Relaxed structures: Pbcn W2C(010) on Pm-3n Nb3Pt(110)

3 cells of W2C(010) on 2 of Nb3Pt(110), with [001] along [001]; the film is strained by +3.4% and −0.7% in the plane and −1.6% along its normal. The learned potential PET-MAD placed the film on the substrate, for up to three pairs of terminations. DFT then relaxed up to 6 Å on each side of the interface, with the rest of the substrate held and the rest of the film rigid, and the same atoms of each slab alone.

The interface (24 C, 48 Nb, 16 Pt and 48 W atoms), relaxed in r2SCAN+rVV10:
136
Lattice="5.1591 0 0 0 14.5921 0 0 0 40.32" pbc="T T F"
Nb 2.607 1.014 7.425
Nb 0.029 2.618 7.431
Nb 2.607 8.31 7.425
Nb 0.029 9.914 7.431
Pt 0.007 0.015 8.284
Pt 2.588 3.623 8.277
Pt 0.007 7.311 8.284
Pt 2.588 10.919 8.277
Nb 5.158 4.519 9.027
Nb 2.575 6.427 9.025
Nb 5.158 11.815 9.027
Nb 2.575 13.723 9.025
Nb 1.295 1.821 10.051
Nb 3.875 1.83 10.05
Nb 1.295 9.117 10.051
Nb 3.875 9.126 10.05
Nb 2.575 4.619 10.86
Nb 5.155 6.319 10.872
Nb 2.575 11.915 10.86
Nb 5.155 13.615 10.872
Pt 0.003 3.664 11.816
Pt 2.58 7.28 11.813
Pt 0.003 10.96 11.816
Pt 2.58 14.576 11.813
Nb 0 0.912 12.709
Nb 2.58 2.736 12.709
Nb 0 8.208 12.709
Nb 2.58 10.032 12.709
Nb 1.29 5.472 13.621
Nb 3.869 5.472 13.621
Nb 1.29 12.768 13.621
Nb 3.869 12.768 13.621
Nb 2.58 0.912 14.533
Nb 0 2.736 14.533
Nb 2.58 8.208 14.533
Nb 0 10.032 14.533
Pt 0 0 15.445
Pt 2.58 3.648 15.445
Pt 0 7.296 15.445
Pt 2.58 10.944 15.445
Nb 5.153 4.627 16.251
Nb 0.003 11.941 16.254
Nb 2.587 6.395 16.414
Nb 2.574 13.669 16.412
Nb 1.26 1.791 17.201
Nb 3.909 9.088 17.243
Nb 3.844 1.756 17.355
Nb 1.337 9.069 17.362
Nb 2.623 4.518 18.194
Nb 0.05 6.411 18.194
Nb 2.502 11.793 18.219
Nb 0 13.735 18.238
Pt 0.095 3.711 18.73
Pt 5.001 11.037 18.721
Pt 2.768 7.247 19.127
Pt 2.489 14.566 19.088
Nb 2.104 2.501 20.087
Nb 0.174 8.402 20.108
Nb 3.06 9.791 20.234
Nb 5.104 1.054 20.271
Nb 1.266 5.734 20.827
Nb 4.018 3.875 20.944
Nb 3.798 13.03 20.884
Nb 0.944 11.171 21.01
C 4.953 9.656 22.164
C 4.861 14.587 22.189
C 5.1 4.946 22.401
W 1.403 13.391 22.433
W 3.269 1.325 22.515
W 3.364 6.203 22.509
W 1.527 8.43 22.497
W 1.566 3.545 22.613
W 3.365 11.014 22.622
C 2.354 0.031 23.849
W 0.612 1.253 23.834
W 4.186 8.524 23.843
W 4.184 3.677 23.901
C 2.468 4.939 23.897
W 0.729 6.142 23.913
C 2.435 9.709 23.911
W 0.721 10.979 23.889
W 4.091 13.383 23.863
W 3.269 1.199 25.402
C 5.004 2.441 25.405
C 5.007 7.346 25.408
C 4.983 12.199 25.393
W 1.535 13.425 25.373
W 1.538 3.738 25.455
W 3.323 6.069 25.456
W 1.55 8.596 25.452
W 3.301 10.933 25.458
W 0.712 1.193 26.862
C 2.419 2.453 26.868
W 4.136 3.716 26.894
W 0.707 6.077 26.897
C 2.426 7.332 26.88
W 4.141 8.588 26.879
W 0.702 10.941 26.89
C 2.415 12.207 26.872
W 4.117 13.465 26.867
C 4.996 0.035 28.42
W 3.275 1.293 28.411
W 1.559 3.639 28.407
C 4.996 4.899 28.42
W 3.275 6.157 28.411
W 1.559 8.503 28.407
C 4.996 9.763 28.42
W 3.275 11.021 28.411
W 1.559 13.367 28.407
C 2.418 0.032 29.868
W 0.689 1.297 29.863
W 4.145 3.631 29.861
C 2.418 4.896 29.868
W 0.689 6.161 29.863
W 4.145 8.495 29.861
C 2.418 9.76 29.868
W 0.689 11.025 29.863
W 4.145 13.359 29.861
W 3.314 1.145 31.444
C 5 2.466 31.431
W 1.527 3.782 31.441
W 3.314 6.009 31.444
C 5 7.33 31.431
W 1.527 8.646 31.441
W 3.314 10.873 31.444
C 5 12.194 31.431
W 1.527 13.51 31.441
W 0.876 1.168 32.626
W 3.966 3.761 32.628
W 0.876 6.032 32.626
W 3.966 8.625 32.628
W 0.876 10.896 32.626
W 3.966 13.489 32.628
C 2.417 2.467 32.953
C 2.417 7.331 32.953
C 2.417 12.195 32.953

The strained slab of Pbcn W2C(010) alone (24 C and 48 W atoms), relaxed in r2SCAN+rVV10:
72
Lattice="5.1591 0 0 0 14.5921 0 0 0 24" pbc="T T F"
C 5.002 0.08 6.689
C 5.002 4.944 6.689
C 5.002 9.808 6.689
W 3.456 1.378 7.021
W 1.389 3.647 7.021
W 3.456 6.242 7.021
W 1.389 8.511 7.021
W 3.456 11.106 7.021
W 1.389 13.375 7.021
C 2.422 0.08 8.192
W 0.732 1.393 8.181
W 4.113 3.632 8.181
C 2.422 4.944 8.192
W 0.732 6.257 8.181
W 4.113 8.496 8.181
C 2.422 9.808 8.192
W 0.732 11.121 8.181
W 4.112 13.36 8.181
C 5.002 2.512 9.743
C 5.002 7.376 9.743
C 5.002 12.241 9.743
W 3.27 1.222 9.79
W 1.574 3.803 9.791
W 3.27 6.086 9.79
W 1.574 8.667 9.791
W 3.27 10.95 9.79
W 1.574 13.531 9.791
W 0.689 1.27 11.245
C 2.422 2.512 11.216
W 4.156 3.755 11.245
W 0.689 6.133 11.245
C 2.422 7.376 11.216
W 4.156 8.619 11.245
W 0.689 10.998 11.245
C 2.422 12.24 11.216
W 4.156 13.483 11.245
C 5.001 0.082 12.77
W 3.28 1.34 12.762
W 1.564 3.686 12.758
C 5.001 4.946 12.77
W 3.28 6.204 12.762
W 1.564 8.55 12.758
C 5.001 9.81 12.77
W 3.28 11.068 12.762
W 1.564 13.414 12.758
C 2.423 0.079 14.219
W 0.694 1.344 14.214
W 4.15 3.678 14.212
C 2.423 4.943 14.219
W 0.694 6.208 14.214
W 4.15 8.542 14.212
C 2.423 9.807 14.219
W 0.694 11.072 14.214
W 4.15 13.406 14.212
W 3.319 1.192 15.795
C 5.005 2.513 15.782
W 1.532 3.829 15.792
W 3.319 6.056 15.795
C 5.005 7.377 15.782
W 1.532 8.693 15.792
W 3.319 10.92 15.795
C 5.005 12.241 15.782
W 1.532 13.557 15.792
W 0.881 1.215 16.977
W 3.971 3.808 16.979
W 0.881 6.079 16.977
W 3.971 8.672 16.979
W 0.881 10.943 16.977
W 3.971 13.536 16.979
C 2.422 2.514 17.304
C 2.422 7.378 17.304
C 2.422 12.242 17.304

The interface (24 C, 48 Nb, 16 Pt and 48 W atoms), relaxed in r2SCAN+rVV10:
136
Lattice="5.1591 0 0 0 14.5921 0 0 0 40.32" pbc="T T F"
Nb 2.607 1.014 7.436
Nb 0.029 2.618 7.442
Nb 2.607 8.31 7.436
Nb 0.029 9.914 7.442
Pt 0.007 0.015 8.296
Pt 2.588 3.623 8.289
Pt 0.007 7.311 8.296
Pt 2.588 10.919 8.289
Nb 5.158 4.519 9.039
Nb 2.575 6.427 9.036
Nb 5.158 11.815 9.039
Nb 2.575 13.723 9.036
Nb 1.295 1.821 10.062
Nb 3.875 1.83 10.062
Nb 1.295 9.117 10.062
Nb 3.875 9.126 10.062
Nb 2.575 4.619 10.871
Nb 5.155 6.319 10.883
Nb 2.575 11.915 10.871
Nb 5.155 13.615 10.883
Pt 0.003 3.664 11.828
Pt 2.58 7.28 11.824
Pt 0.003 10.96 11.828
Pt 2.58 14.576 11.824
Nb 0 0.912 12.72
Nb 2.58 2.736 12.72
Nb 0 8.208 12.72
Nb 2.58 10.032 12.72
Nb 1.29 5.472 13.632
Nb 3.869 5.472 13.632
Nb 1.29 12.768 13.632
Nb 3.869 12.768 13.632
Nb 2.58 0.912 14.544
Nb 0 2.736 14.544
Nb 2.58 8.208 14.544
Nb 0 10.032 14.544
Pt 0 0 15.456
Pt 2.58 3.648 15.456
Pt 0 7.296 15.456
Pt 2.58 10.944 15.456
Nb 0.019 4.63 16.322
Nb 2.562 13.61 16.322
Nb 2.609 6.435 16.405
Nb 5.131 11.806 16.405
Nb 1.29 1.824 17.143
Nb 3.87 1.825 17.224
Nb 1.291 9.119 17.45
Nb 3.871 9.122 17.523
Nb 2.621 4.555 18.117
Nb 5.12 13.686 18.116
Nb 0.125 6.522 18.258
Nb 2.456 11.719 18.257
Pt 2.428 0 18.865
Pt 0.154 3.65 18.865
Pt 2.626 7.393 19.286
Pt 5.117 10.848 19.286
Nb 0.043 1.192 19.989
Nb 2.541 2.457 19.99
Nb 3.888 5.217 20.369
Nb 3.852 13.022 20.366
Nb 0.158 8.055 20.628
Nb 2.423 10.189 20.63
Nb 1.451 5.124 20.978
Nb 1.128 13.122 20.981
C 1.291 1.828 22.012
W 2.915 7.903 22.245
W 4.826 10.344 22.245
C 1.176 6.794 22.278
C 1.407 11.452 22.279
W 4.738 0.675 22.498
W 3.004 2.98 22.498
W 4.553 5.751 22.722
W 3.188 12.495 22.721
W 2.121 0.622 23.788
W 0.463 3.035 23.788
W 0.439 8.005 23.807
C 3.871 9.123 23.796
W 2.145 10.243 23.808
W 2.072 5.523 23.9
W 0.51 12.723 23.901
C 3.904 14.005 23.949
C 3.838 4.242 23.95
W 3.008 7.864 25.324
W 4.734 10.383 25.324
W 4.776 0.66 25.374
W 2.966 2.995 25.375
C 1.284 4.232 25.36
W 4.725 5.439 25.445
C 1.292 9.123 25.382
W 3.017 12.807 25.444
C 1.299 14.015 25.36
W 2.158 0.6 26.87
C 3.871 1.827 26.905
W 0.424 3.055 26.869
W 2.148 5.462 26.867
C 3.857 6.709 26.901
W 0.415 7.932 26.86
W 2.167 10.315 26.86
C 3.885 11.538 26.901
W 0.434 12.786 26.867
C 1.292 1.828 28.34
C 1.292 6.692 28.34
C 1.292 11.556 28.34
W 4.739 0.573 28.374
W 3.004 3.082 28.372
W 4.739 5.437 28.374
W 3.004 7.946 28.372
W 4.739 10.301 28.374
W 3.004 12.81 28.372
W 2.151 0.637 29.858
W 0.43 3.017 29.856
C 3.87 4.261 29.871
W 2.151 5.501 29.858
W 0.43 7.881 29.856
C 3.87 9.125 29.871
W 2.151 10.365 29.858
W 0.43 12.745 29.856
C 3.87 13.989 29.871
W 4.748 0.623 31.359
W 2.995 3.032 31.359
C 1.29 4.258 31.378
W 4.748 5.487 31.359
W 2.995 7.896 31.359
C 1.29 9.122 31.378
W 4.748 10.351 31.359
W 2.995 12.76 31.359
C 1.29 13.986 31.378
W 2.191 0.826 32.658
W 0.396 2.831 32.658
W 2.191 5.69 32.658
W 0.396 7.695 32.658
W 2.191 10.554 32.658
W 0.396 12.559 32.658
C 3.871 1.829 32.957
C 3.871 6.693 32.957
C 3.871 11.557 32.957

The strained slab of Pbcn W2C(010) alone (24 C and 48 W atoms), relaxed in r2SCAN+rVV10:
72
Lattice="5.1591 0 0 0 14.5921 0 0 0 24" pbc="T T F"
C 1.296 1.834 6.616
C 1.297 6.698 6.616
C 1.295 11.562 6.616
W 4.747 0.885 6.914
W 3.005 2.783 6.915
W 4.747 5.749 6.915
W 3.005 7.648 6.915
W 4.746 10.612 6.914
W 3.004 12.511 6.915
C 3.876 4.266 8.172
C 3.876 9.13 8.173
C 3.876 13.994 8.172
W 2.185 0.652 8.28
W 0.407 3.016 8.28
W 2.185 5.516 8.28
W 0.408 7.881 8.279
W 2.185 10.38 8.279
W 0.407 12.744 8.28
W 4.748 0.626 9.737
W 3.004 3.042 9.737
C 1.296 4.266 9.745
W 4.748 5.49 9.737
W 3.003 7.906 9.738
C 1.296 9.13 9.746
W 4.748 10.354 9.737
W 3.003 12.77 9.738
C 1.296 13.994 9.745
W 2.171 0.604 11.239
W 0.421 3.064 11.238
W 2.171 5.468 11.239
W 0.421 7.928 11.238
W 2.171 10.332 11.239
W 0.421 12.792 11.238
C 3.876 1.833 11.269
C 3.876 6.697 11.269
C 3.876 11.562 11.269
W 4.743 0.579 12.75
C 1.296 1.835 12.716
W 3.009 3.089 12.748
W 4.743 5.443 12.75
C 1.296 6.699 12.716
W 3.009 7.953 12.748
W 4.743 10.307 12.75
C 1.296 11.563 12.716
W 3.009 12.817 12.748
W 2.155 0.643 14.234
W 0.434 3.023 14.232
C 3.875 4.267 14.247
W 2.155 5.507 14.234
W 0.434 7.887 14.232
C 3.875 9.131 14.247
W 2.155 10.371 14.234
W 0.434 12.751 14.232
C 3.875 13.995 14.247
W 4.753 0.629 15.735
W 3 3.038 15.735
W 4.753 5.494 15.735
W 3 7.902 15.735
W 4.753 10.358 15.735
W 3 12.766 15.735
C 1.295 4.264 15.754
C 1.295 9.129 15.754
C 1.295 13.992 15.754
W 2.196 0.832 17.034
W 0.4 2.837 17.034
W 2.196 5.696 17.034
W 0.4 7.701 17.034
W 2.196 10.56 17.034
W 0.4 12.565 17.034
C 3.875 1.835 17.333
C 3.875 6.699 17.333
C 3.875 11.563 17.333

The interface (24 C, 48 Nb, 16 Pt and 48 W atoms), relaxed in r2SCAN+rVV10:
136
Lattice="5.1591 0 0 0 14.5921 0 0 0 38.4" pbc="T T F"
Nb 1.291 1.826 6.547
Nb 3.869 1.814 6.546
Nb 1.291 9.122 6.547
Nb 3.869 9.11 6.546
Nb 2.585 4.58 7.254
Nb 0.003 6.351 7.259
Nb 2.585 11.876 7.254
Nb 0.003 13.647 7.259
Pt 5.155 3.736 8.05
Pt 2.574 7.199 8.047
Pt 5.155 11.032 8.05
Pt 2.574 14.495 8.047
Nb 5.154 0.879 9.022
Nb 2.575 2.762 9.021
Nb 5.154 8.175 9.022
Nb 2.575 10.058 9.021
Nb 1.295 5.465 9.948
Nb 3.875 5.473 9.95
Nb 1.295 12.761 9.948
Nb 3.875 12.769 9.95
Nb 2.573 0.902 10.805
Nb 5.155 2.745 10.807
Nb 2.573 8.198 10.805
Nb 5.155 10.041 10.807
Pt 0 0 11.741
Pt 2.58 3.648 11.741
Pt 0 7.296 11.741
Pt 2.58 10.944 11.741
Nb 0 4.56 12.653
Nb 2.58 6.384 12.653
Nb 0 11.856 12.653
Nb 2.58 13.68 12.653
Nb 1.29 1.824 13.565
Nb 3.869 1.824 13.565
Nb 1.29 9.12 13.565
Nb 3.869 9.12 13.565
Nb 2.58 4.56 14.477
Nb 0 6.384 14.477
Nb 2.58 11.856 14.477
Nb 0 13.68 14.477
Pt 2.637 0.015 15.396
Pt 5.096 3.624 15.385
Pt 2.539 7.319 15.403
Pt 0.063 10.94 15.406
Nb 0.067 0.903 16.276
Nb 2.487 2.714 16.293
Nb 5.116 8.237 16.278
Nb 2.662 9.996 16.281
Nb 1.114 5.502 17.154
Nb 3.703 5.454 17.182
Nb 1.491 12.751 17.216
Nb 4.074 12.799 17.228
Nb 5 2.623 18.145
Nb 2.705 0.98 18.162
Nb 2.473 8.255 18.237
Nb 0.209 9.94 18.216
Pt 2.144 3.693 18.874
Pt 4.913 7.236 18.884
Pt 2.975 10.924 18.876
Pt 0.365 0.066 19.009
Nb 4.419 4.466 19.872
Nb 0.656 11.894 19.861
Nb 3.232 13.698 19.921
Nb 1.984 6.31 19.994
C 2.775 2.981 21.128
W 4.318 1.682 21.32
C 2.712 7.854 21.265
W 1.016 9.025 21.31
C 2.31 12.565 21.404
W 4.372 6.596 21.511
W 1.207 4.201 21.561
W 3.986 11.295 21.554
W 0.748 13.992 21.633
W 1.86 1.647 22.727
C 0.118 2.857 22.757
W 3.63 4.214 22.825
C 0.095 7.886 22.834
W 3.462 9.01 22.849
W 1.805 6.591 22.924
W 1.556 11.349 22.893
C 5.031 12.591 22.887
W 3.328 13.832 22.875
W 4.352 1.739 24.319
C 2.588 0.516 24.357
W 0.943 4.058 24.391
C 2.672 5.316 24.37
W 4.368 6.61 24.395
W 0.896 8.961 24.398
C 2.574 10.209 24.388
W 4.24 11.474 24.476
W 0.882 13.791 24.452
C 0.023 0.505 25.831
W 1.741 1.754 25.821
W 3.518 4.063 25.835
C 0.055 5.336 25.832
W 1.78 6.584 25.849
W 3.45 8.945 25.85
C 0.009 10.186 25.855
W 1.717 11.455 25.882
W 3.45 13.837 25.865
W 4.33 1.651 27.375
C 2.608 2.911 27.388
W 0.887 4.169 27.379
W 4.33 6.516 27.375
C 2.608 7.775 27.388
W 0.887 9.033 27.379
W 4.33 11.38 27.375
C 2.608 12.639 27.388
W 0.887 13.897 27.379
W 1.757 1.643 28.829
C 0.03 2.908 28.836
W 3.46 4.173 28.831
W 1.757 6.507 28.829
C 0.03 7.772 28.836
W 3.46 9.037 28.831
W 1.757 11.371 28.829
C 0.03 12.637 28.836
W 3.46 13.901 28.831
C 2.611 0.478 30.399
W 4.298 1.794 30.409
W 0.926 4.021 30.412
C 2.611 5.343 30.399
W 4.298 6.658 30.409
W 0.926 8.885 30.412
C 2.611 10.207 30.399
W 4.298 11.522 30.409
W 0.926 13.749 30.412
W 1.578 1.773 31.596
W 3.647 4.044 31.594
W 1.578 6.637 31.596
W 3.647 8.908 31.594
W 1.578 11.501 31.596
W 3.647 13.772 31.594
C 0.029 0.479 31.921
C 0.029 5.343 31.921
C 0.029 10.207 31.921
